Relaxed surfaces of Ta4NbOs3 (Pmmm)

Miller indices refer to the conventional cell with roughly a = 3.2 Å, b = 4.5 Å, c = 9.0 Å. A slab's termination, or an adsorbate's site, needn't be the most stable one. Unless it was free, the lattice is the bulk crystal's, which may come from another functional.

A (001) slab with H added as an adsorbate (HNb2Os6Ta8), relaxed in RPBE with the first 8 atoms held:
17
Lattice="3.2326 4.5569 0 -3.2326 4.5569 0 0 0 21.8007" pbc="T T F"
Ta 0 0 6.172
Ta 0 4.557 6.172
Os -1.616 2.278 6.376
Os 1.616 2.278 6.376
Os -1.616 4.557 8.418
Os 1.616 4.557 8.418
Ta 0 2.278 8.478
Ta 0 6.835 8.478
Nb -1.616 2.283 10.807
Ta 0.007 4.555 10.834
Ta 3.226 4.555 10.834
Nb -1.616 6.816 10.796
Os 1.616 4.54 12.972
Os -1.616 4.584 13.005
Ta 0.033 2.234 13.162
Ta -0.033 6.791 13.162
H -1.616 3.283 14.227

A (001) slab with H added as an adsorbate (HNb2Os6Ta8), relaxed in RPBE with the first 8 atoms held:
17
Lattice="3.2326 4.5569 0 -3.2326 4.5569 0 0 0 21.8007" pbc="T T F"
Ta 0 2.278 6.215
Ta 0 6.835 6.215
Os -1.616 4.557 6.384
Os 1.616 4.557 6.384
Ta 0 0 8.541
Nb -1.616 2.278 8.541
Nb 1.616 2.278 8.541
Ta 0 4.557 8.541
Ta -0.013 2.276 10.89
Os 1.616 4.534 10.912
Os -1.616 4.58 10.902
Ta 0.013 6.833 10.89
Os -1.616 6.738 13.007
Os 1.616 6.83 12.975
Ta -3.198 4.555 13.169
Ta -0.035 4.555 13.169
H 1.616 3.485 14.214

A (001) slab with H added as an adsorbate (HNb2Os6Ta8), relaxed in RPBE with the first 8 atoms held:
17
Lattice="3.2326 4.5569 0 -3.2326 4.5569 0 0 0 21.8007" pbc="T T F"
Ta 0 0 6.172
Ta 0 4.557 6.172
Os -1.616 2.278 6.376
Os 1.616 2.278 6.376
Os -1.616 4.557 8.418
Os 1.616 4.557 8.418
Ta 0 2.278 8.478
Ta 0 6.835 8.478
Nb -1.616 2.312 10.803
Ta 0.026 4.557 10.825
Ta 3.207 4.557 10.825
Nb -1.616 6.802 10.803
Os -1.616 4.557 13.041
Os 1.616 4.557 12.963
Ta 0 2.278 13.154
Ta 0 6.835 13.154
H -1.616 4.557 14.717
